Relaxed structures from a DFT study of the etch step (*N)2SiF2 + H2(g) → (*N)SiHF2 + *NH (H2 breaking the Si-N back bond; once the site has reacted with 1 HF; the site also has a dative bond to *NH2) on β-Si3N4(0001) with 6.0 NH2 and 6.0 NH per nm²

They can include metastable forms and reference structures, such as a clean host or a free molecule. Learned potentials proposed many of the starting structures, and made any amorphous part.

A slab (F2H46N68Si45), relaxed in r2SCAN+rVV10 with the first 60 atoms held:
161
Lattice="13.1581 0 0 -6.5791 11.3953 0 0 0 22.5" pbc="T T F"
H 10.907 0.976 6
H 6.859 1.361 6
H 1.971 1.461 6
H 4.328 4.775 6
H 0.28 5.159 6
H 8.55 5.26 6
H -2.251 8.573 6
H 6.859 8.958 6
H 1.971 9.058 6
H 4.546 1.866 6.36
H -0.657 2.727 6.36
H 9.269 3.005 6.359
H -2.033 5.664 6.36
H 5.922 6.525 6.36
H 2.689 6.803 6.359
H 4.546 9.463 6.36
H -0.657 10.323 6.36
H -3.89 10.602 6.359
N 8.772 0 7.197
Si 10.487 0.212 7.197
Si 7.731 1.379 7.197
Si 1.52 2.207 7.197
N -0.203 2.392 7.197
N 4.609 2.426 7.197
N 8.752 2.779 7.197
N 2.193 3.798 7.197
Si 3.908 4.011 7.197
Si 1.152 5.177 7.197
Si 8.099 6.006 7.197
N -1.97 6.225 7.197
N 6.376 6.191 7.197
N 2.173 6.577 7.197
N -4.386 7.597 7.197
Si -2.672 7.809 7.197
Si 7.731 8.975 7.197
Si 1.52 9.804 7.197
N -0.203 9.989 7.197
N 4.609 10.023 7.197
N -4.406 10.375 7.197
N 4.386 0 8.649
N 10.985 1.02 8.649
N 1.97 1.372 8.649
N 6.783 1.406 8.649
Si 5.059 1.591 8.649
Si -1.152 2.42 8.649
Si 9.251 3.586 8.649
N -2.193 3.799 8.649
N 4.406 4.818 8.649
N 0.203 5.205 8.649
N 8.549 5.171 8.649
Si -1.52 5.389 8.649
Si 5.427 6.218 8.649
Si 2.672 7.384 8.649
N 4.386 7.597 8.649
N -2.173 8.617 8.649
N 1.97 8.969 8.649
N 6.782 9.003 8.649
Si 5.059 9.188 8.649
Si -1.152 10.017 8.649
Si -3.908 11.183 8.649
N 8.77 0.003 10.128
Si 10.489 0.201 10.1
Si 7.737 1.394 10.103
Si 1.502 2.215 10.087
N -0.223 2.404 10.096
N 4.631 2.422 10.096
N 8.763 2.794 10.099
Si 3.916 4.001 10.113
Si 1.158 5.189 10.12
Si 8.085 6.002 10.101
N -1.94 6.213 10.101
N 6.359 6.182 10.092
N 2.178 6.592 10.094
N 8.775 7.588 10.131
Si -2.661 7.794 10.103
Si 7.744 8.98 10.1
Si 1.508 9.806 10.1
N -0.215 9.987 10.093
N 4.619 10.014 10.092
N -4.379 10.364 10.087
N 2.196 3.801 10.166
N 1.998 1.325 11.435
Si 2.677 7.405 11.546
Si -3.891 11.173 11.545
N 10.981 1.002 11.559
N 6.793 1.423 11.558
Si 5.07 1.585 11.552
Si -1.169 2.41 11.55
Si 9.252 3.607 11.559
N 4.398 4.809 11.578
N 0.24 5.194 11.599
N 8.538 5.178 11.555
Si -1.487 5.387 11.568
Si 5.418 6.218 11.551
N 4.394 7.609 11.636
N -2.171 8.607 11.552
N 1.958 8.976 11.553
N 6.804 9.031 11.556
Si 5.086 9.193 11.551
Si -1.152 10 11.557
N -2.184 3.803 11.66
N -2.173 11.386 11.664
H 2.147 1.941 12.222
N 4.531 2.464 12.922
N 8.752 2.728 12.939
N -2.045 6.264 12.918
N 6.446 6.261 12.907
N 2.213 6.512 12.918
N -0.15 9.996 12.942
N 4.575 10.06 12.936
Si 10.463 0.223 13.023
Si 7.72 1.367 13.018
N -0.194 2.36 12.974
Si 8.132 6.034 13.008
Si -2.683 7.844 13.019
Si 7.724 8.989 13.029
Si 1.542 9.796 13.02
N -4.424 10.367 12.957
Si 3.965 4.075 13.087
Si 1.142 5.191 13.097
H 0.124 1.416 13.166
N -4.384 7.626 13.184
N 2.18 11.393 13.179
N 2.257 3.903 13.517
H 9.489 2.713 13.64
H -2.427 5.633 13.621
H 2.953 6.517 13.617
H 6.098 6.926 13.596
H 4.188 9.423 13.631
H -0.515 10.644 13.635
H 4.434 1.849 13.721
H -3.712 10.37 13.684
H -0.722 2.727 13.757
H 1.966 1.265 14.187
N 6.726 1.325 14.437
N 4.559 4.948 14.442
N 8.667 5.196 14.422
N 0.096 5.304 14.439
N -2.226 8.721 14.436
N 6.721 8.894 14.435
N 2.111 8.966 14.424
N 10.852 1.075 14.487
H 5.544 5.161 14.484
H -0.596 6.034 14.451
Si 1.961 2.659 14.631
H 8.347 4.248 14.558
H 1.788 8.022 14.578
H -1.242 8.884 14.594
H 6.074 9.65 14.6
H 6.199 2.154 14.672
H 11.796 1.144 14.833
H 10.237 0.823 15.248
H 7.198 0.973 15.259
H 4.195 4.643 15.333
H 8.619 5.729 15.278
H -2.689 8.418 15.281
H 7.226 8.66 15.279
H 2.086 9.506 15.278
H 0.394 5.018 15.356
F 0.71 2.845 15.608
F 3.181 2.676 15.69

A slab (F2H46N68Si45), relaxed in r2SCAN+rVV10 with the first 60 atoms held:
161
Lattice="13.1581 0 0 -6.5791 11.3953 0 0 0 22.5" pbc="T T F"
H 10.907 0.976 6
H 6.859 1.361 6
H 1.971 1.461 6
H 4.328 4.775 6
H 0.28 5.159 6
H 8.55 5.26 6
H -2.251 8.573 6
H 6.859 8.958 6
H 1.971 9.058 6
H 4.546 1.866 6.36
H -0.657 2.727 6.36
H 9.268 3.005 6.359
H -2.033 5.664 6.36
H 5.922 6.525 6.36
H 2.69 6.803 6.359
H 4.546 9.463 6.36
H -0.657 10.323 6.36
H -3.89 10.602 6.359
N 8.772 0 7.197
Si 10.487 0.212 7.197
Si 7.731 1.378 7.197
Si 1.52 2.207 7.197
N -0.203 2.392 7.197
N 4.609 2.426 7.197
N 8.752 2.779 7.197
N 2.193 3.798 7.197
Si 3.908 4.011 7.197
Si 1.152 5.177 7.197
Si 8.099 6.006 7.197
N -1.97 6.225 7.197
N 6.376 6.19 7.197
N 2.173 6.577 7.197
N -4.386 7.597 7.197
Si -2.672 7.809 7.197
Si 7.731 8.975 7.197
Si 1.52 9.804 7.197
N -0.203 9.989 7.197
N 4.609 10.023 7.197
N -4.406 10.375 7.197
N 4.386 0 8.649
N 10.985 1.02 8.649
N 1.97 1.372 8.649
N 6.782 1.406 8.649
Si 5.059 1.591 8.649
Si -1.152 2.42 8.649
Si 9.251 3.586 8.649
N -2.193 3.798 8.649
N 4.406 4.818 8.649
N 0.203 5.205 8.649
N 8.549 5.171 8.649
Si -1.52 5.39 8.649
Si 5.427 6.218 8.649
Si 2.672 7.384 8.649
N 4.386 7.597 8.649
N -2.173 8.617 8.649
N 1.97 8.969 8.649
N 6.782 9.003 8.649
Si 5.059 9.188 8.649
Si -1.152 10.017 8.649
Si -3.908 11.183 8.649
Si 10.496 0.189 10.098
Si 7.742 1.38 10.093
N -0.225 2.408 10.095
N 4.623 2.419 10.089
N 8.757 2.785 10.086
Si 3.909 3.995 10.103
Si 1.164 5.168 10.1
Si 8.081 6.014 10.098
N -1.951 6.218 10.088
N 6.357 6.191 10.093
N 2.175 6.583 10.093
N -4.38 7.597 10.13
Si -2.66 7.803 10.104
Si 7.747 8.993 10.101
Si 1.5 9.809 10.096
N -0.219 9.993 10.093
N 4.628 10.009 10.098
N -4.389 10.387 10.09
N 2.201 11.392 10.12
Si 1.504 2.164 10.185
N 2.191 3.775 10.18
N 6.812 1.404 11.544
Si 5.093 1.589 11.54
Si -1.238 2.43 11.476
Si 9.215 3.61 11.536
N 4.387 4.821 11.55
Si -1.508 5.398 11.544
Si 2.672 7.422 11.531
N 1.95 8.985 11.547
N 4.391 0.017 11.624
N 10.99 0.992 11.566
N 10.929 3.823 11.596
N 0.223 5.186 11.566
N 8.504 5.171 11.55
Si 5.411 6.212 11.551
N 4.386 7.603 11.64
N -2.138 8.578 11.556
N 6.807 8.998 11.556
Si 5.096 9.181 11.557
Si -1.174 10.01 11.553
Si -3.914 11.196 11.57
N 1.84 1.322 11.669
N 4.665 2.495 12.911
N 8.75 2.718 12.916
N -2.019 6.239 12.932
N 6.408 6.215 12.94
N 2.155 6.573 12.921
N -0.166 10.012 12.935
N 4.553 10.03 12.933
N -4.273 10.169 12.865
Si 10.465 0.191 13.025
Si 7.717 1.359 13.018
N -0.315 2.533 12.962
Si 3.962 4.025 13.025
Si 1.161 5.208 13.021
Si 8.099 5.982 13.024
Si -2.684 7.825 13.025
Si 7.754 8.928 13.014
Si 1.524 9.804 13.015
N 8.778 7.545 13.197
N 2.185 11.393 13.173
H -0.317 3.496 13.303
N 2.222 3.822 13.296
Si 1.313 1.695 13.418
H 4.261 1.867 13.602
H -2.457 5.602 13.596
H 6.089 6.916 13.611
H 4.182 9.39 13.632
H -0.528 10.652 13.639
F 0.405 0.342 13.74
H -0.957 2.098 13.654
H 9.407 2.855 13.674
H 2.854 6.649 13.651
H -3.712 10.363 13.684
F 2.738 1.114 14.082
H 2.174 3.663 14.305
N 6.755 1.31 14.444
N 0.186 5.143 14.426
N 8.63 5.123 14.436
N 6.742 8.868 14.418
N 2.071 8.981 14.44
N 10.985 1.019 14.467
N 4.434 4.748 14.51
N -2.203 8.655 14.457
H 6.087 2.04 14.637
H 8.181 4.239 14.632
H 5.364 5.13 14.587
H -0.586 5.775 14.556
H -1.222 8.829 14.609
H 6.179 9.695 14.558
H 1.641 8.094 14.659
H 1.045 2.309 14.804
H 11.833 0.669 14.894
H 3.784 5.23 15.109
H 10.275 1.182 15.164
H 0.366 4.525 15.2
H 7.194 0.955 15.279
H 8.627 5.706 15.263
H -2.674 8.378 15.305
H 7.27 8.671 15.258
H 2.099 9.574 15.259

A slab (F2H46N68Si45), relaxed in r2SCAN+rVV10 with the first 60 atoms held:
161
Lattice="13.1581 0 0 -6.5791 11.3953 0 0 0 22.5" pbc="T T F"
H 10.907 0.976 6
H 6.859 1.361 6
H 1.971 1.461 6
H 4.328 4.775 6
H 0.28 5.159 6
H 8.55 5.26 6
H -2.251 8.573 6
H 6.859 8.958 6
H 1.971 9.058 6
H 4.546 1.866 6.36
H -0.657 2.727 6.36
H 9.269 3.005 6.359
H -2.033 5.664 6.36
H 5.922 6.525 6.36
H 2.689 6.803 6.359
H 4.546 9.463 6.36
H -0.657 10.323 6.36
H -3.89 10.602 6.359
N 8.772 0 7.197
Si 10.487 0.212 7.197
Si 7.731 1.379 7.197
Si 1.52 2.207 7.197
N -0.203 2.392 7.197
N 4.609 2.426 7.197
N 8.752 2.779 7.197
N 2.193 3.798 7.197
Si 3.908 4.011 7.197
Si 1.152 5.177 7.197
Si 8.099 6.006 7.197
N -1.97 6.225 7.197
N 6.376 6.191 7.197
N 2.173 6.577 7.197
N -4.386 7.597 7.197
Si -2.672 7.809 7.197
Si 7.731 8.975 7.197
Si 1.52 9.804 7.197
N -0.203 9.989 7.197
N 4.609 10.023 7.197
N -4.406 10.375 7.197
N 4.386 0 8.649
N 10.985 1.02 8.649
N 1.97 1.372 8.649
N 6.783 1.406 8.649
Si 5.059 1.591 8.649
Si -1.152 2.42 8.649
Si 9.251 3.586 8.649
N -2.193 3.799 8.649
N 4.406 4.818 8.649
N 0.203 5.205 8.649
N 8.549 5.171 8.649
Si -1.52 5.389 8.649
Si 5.427 6.218 8.649
Si 2.672 7.384 8.649
N 4.386 7.597 8.649
N -2.173 8.617 8.649
N 1.97 8.969 8.649
N 6.782 9.003 8.649
Si 5.059 9.188 8.649
Si -1.152 10.017 8.649
Si -3.908 11.183 8.649
N 8.769 0.003 10.127
Si 10.488 0.201 10.099
Si 7.736 1.394 10.103
Si 1.503 2.215 10.087
N -0.223 2.402 10.096
N 4.631 2.422 10.096
N 8.763 2.794 10.099
Si 3.915 4.001 10.113
Si 1.158 5.189 10.121
Si 8.085 6.002 10.101
N -1.941 6.211 10.102
N 6.359 6.181 10.092
N 2.178 6.592 10.092
N 8.775 7.588 10.13
Si -2.661 7.793 10.103
Si 7.744 8.98 10.099
Si 1.507 9.807 10.099
N -0.216 9.987 10.093
N 4.619 10.015 10.092
N -4.382 10.367 10.088
N 2.196 3.801 10.164
N 1.999 1.329 11.44
Si -1.17 2.409 11.548
Si 2.679 7.408 11.542
Si 5.087 9.192 11.55
Si -3.891 11.174 11.546
N 10.976 1.003 11.559
N 6.793 1.424 11.559
Si 5.07 1.586 11.554
Si 9.252 3.607 11.559
N 4.395 4.809 11.577
N 0.241 5.196 11.6
N 8.539 5.178 11.555
Si -1.483 5.387 11.569
Si 5.416 6.216 11.552
N 4.395 7.609 11.632
N -2.171 8.606 11.553
N 1.961 8.979 11.551
N 6.805 9.03 11.556
Si -1.153 9.999 11.557
N -2.184 3.802 11.664
N -2.174 11.387 11.665
H 2.201 1.958 12.208
N 4.527 2.466 12.922
N 8.751 2.726 12.939
N -2.046 6.26 12.923
N 6.444 6.256 12.909
N 2.21 6.523 12.91
N -0.151 9.992 12.94
N 4.576 10.057 12.936
Si 10.461 0.216 13.02
Si 7.719 1.364 13.019
N -0.199 2.354 12.977
Si 8.129 6.033 13.008
Si -2.683 7.843 13.021
Si 7.724 8.987 13.03
Si 1.541 9.792 13.023
N -4.425 10.366 12.957
H 0.197 1.424 13.086
Si 3.955 4.077 13.086
Si 1.147 5.206 13.108
N -4.384 7.624 13.183
N 2.179 11.391 13.178
N 2.246 3.895 13.498
H 9.481 2.729 13.647
H -2.451 5.632 13.616
H 2.924 6.557 13.634
H 6.094 6.917 13.6
H 4.185 9.418 13.628
H -0.521 10.63 13.641
H 4.43 1.853 13.723
H -3.715 10.373 13.686
H -0.812 2.545 13.762
H 1.943 1.276 14.214
N 6.727 1.325 14.438
N 4.543 4.949 14.442
N 8.669 5.195 14.422
H -0.564 6.098 14.395
N -2.227 8.72 14.436
N 6.722 8.889 14.435
N 2.104 8.965 14.429
N 10.873 1.054 14.492
H 5.527 5.155 14.504
N 0.218 5.469 14.517
Si 1.935 2.678 14.636
H 8.33 4.255 14.566
H 1.758 8.033 14.612
H -1.242 8.866 14.602
H 6.068 9.639 14.599
H 6.2 2.152 14.68
H 11.81 0.991 14.864
H -0.027 4.712 15.134
H 10.218 0.848 15.234
H 7.184 0.952 15.258
H 4.146 4.68 15.33
H 8.622 5.735 15.275
H -2.694 8.416 15.279
H 7.223 8.654 15.281
H 2.107 9.52 15.273
F 0.662 2.881 15.586
F 3.134 2.705 15.714

A slab (F2H46N68Si45), relaxed in r2SCAN+rVV10 with the first 60 atoms held:
161
Lattice="13.1581 0 0 -6.5791 11.3953 0 0 0 22.5" pbc="T T F"
H 10.907 0.976 6
H 6.859 1.361 6
H 1.971 1.461 6
H 4.328 4.775 6
H 0.28 5.159 6
H 8.55 5.26 6
H -2.251 8.573 6
H 6.859 8.958 6
H 1.971 9.058 6
H 4.546 1.866 6.36
H -0.657 2.727 6.36
H 9.269 3.005 6.359
H -2.033 5.664 6.36
H 5.922 6.525 6.36
H 2.689 6.803 6.359
H 4.546 9.463 6.36
H -0.657 10.323 6.36
H -3.89 10.602 6.359
N 8.772 0 7.197
Si 10.487 0.212 7.197
Si 7.731 1.379 7.197
Si 1.52 2.207 7.197
N -0.203 2.392 7.197
N 4.609 2.426 7.197
N 8.752 2.779 7.197
N 2.193 3.798 7.197
Si 3.908 4.011 7.197
Si 1.152 5.177 7.197
Si 8.099 6.006 7.197
N -1.97 6.225 7.197
N 6.376 6.191 7.197
N 2.173 6.577 7.197
N -4.386 7.597 7.197
Si -2.672 7.809 7.197
Si 7.731 8.975 7.197
Si 1.52 9.804 7.197
N -0.203 9.989 7.197
N 4.609 10.023 7.197
N -4.406 10.375 7.197
N 4.386 0 8.649
N 10.985 1.02 8.649
N 1.97 1.372 8.649
N 6.783 1.406 8.649
Si 5.059 1.591 8.649
Si -1.152 2.42 8.649
Si 9.251 3.586 8.649
N -2.193 3.799 8.649
N 4.406 4.818 8.649
N 0.203 5.205 8.649
N 8.549 5.171 8.649
Si -1.52 5.389 8.649
Si 5.427 6.218 8.649
Si 2.672 7.384 8.649
N 4.386 7.597 8.649
N -2.173 8.617 8.649
N 1.97 8.969 8.649
N 6.782 9.003 8.649
Si 5.059 9.188 8.649
Si -1.152 10.017 8.649
Si -3.908 11.183 8.649
N 8.769 0.002 10.124
Si 10.488 0.198 10.096
Si 7.738 1.394 10.101
Si 1.5 2.214 10.094
N -0.224 2.401 10.092
N 4.632 2.422 10.091
N 8.761 2.796 10.097
Si 3.918 3.999 10.116
Si 1.159 5.191 10.119
Si 8.085 6.004 10.1
N -1.941 6.213 10.101
N 6.358 6.182 10.093
N 2.179 6.594 10.096
N -4.383 7.59 10.13
Si -2.661 7.795 10.104
Si 7.744 8.983 10.101
Si 1.507 9.808 10.098
N -0.216 9.984 10.093
N 4.62 10.013 10.092
N -4.382 10.371 10.093
N 2.195 3.803 10.175
N 10.976 1.002 11.549
N 2.004 1.337 11.454
Si 5.074 1.577 11.542
Si -1.175 2.405 11.546
Si 2.681 7.416 11.542
N 6.795 1.422 11.554
Si 9.248 3.607 11.558
N 4.401 4.806 11.585
N 0.238 5.21 11.603
N 8.539 5.182 11.555
Si -1.495 5.383 11.566
Si 5.417 6.217 11.554
N 4.397 7.611 11.635
N -2.162 8.597 11.558
N 1.96 8.981 11.551
N 6.809 9.034 11.56
Si 5.09 9.197 11.554
Si -1.149 9.996 11.559
Si -3.892 11.179 11.552
N -2.188 3.802 11.652
N -2.173 11.38 11.658
H 2.181 1.959 12.236
N -0.202 2.413 12.933
N 4.523 2.445 12.902
N 8.751 2.73 12.938
N -2.05 6.242 12.937
N 6.445 6.262 12.909
N 2.218 6.533 12.924
N -0.147 9.998 12.942
N 4.574 10.063 12.935
Si 10.468 0.231 13.017
Si 7.718 1.367 13.018
Si 8.129 6.039 13.005
Si -2.676 7.838 13.027
Si 7.729 8.997 13.035
Si 1.546 9.805 13.019
N -4.427 10.384 12.972
Si 3.981 4.05 13.09
Si 1.162 5.202 13.078
N 8.765 0.004 13.177
H 0.346 1.599 13.164
N -4.378 7.629 13.183
H 9.501 2.689 13.627
N 2.278 3.926 13.551
H -2.535 5.615 13.581
H 2.982 6.517 13.597
H 6.092 6.917 13.605
H 4.186 9.429 13.632
H -0.501 10.663 13.628
H 4.254 1.819 13.65
H -0.564 2.906 13.734
H -3.713 10.387 13.697
H -0.707 5.796 14.338
N 6.714 1.306 14.423
N 8.675 5.198 14.413
N -2.218 8.72 14.436
N 6.723 8.893 14.438
N 2.119 8.978 14.425
N 10.859 1.1 14.466
H 8.373 4.243 14.539
N 4.606 4.882 14.453
H 5.59 5.085 14.526
N 0.139 5.252 14.472
H 6.092 2.08 14.609
H 1.798 8.032 14.57
H -1.235 8.897 14.586
H 6.082 9.656 14.599
H 11.821 1.24 14.731
Si 1.95 3.188 15.043
H 10.323 0.784 15.263
H 7.19 1.022 15.268
F 3.042 2.042 15.31
H 0.674 2.542 15.336
H 4.142 4.827 15.345
H 0.601 5.547 15.323
H 8.628 5.722 15.275
H -2.673 8.42 15.286
H 7.231 8.67 15.283
H 2.067 9.516 15.279
F 2.218 4.199 16.265
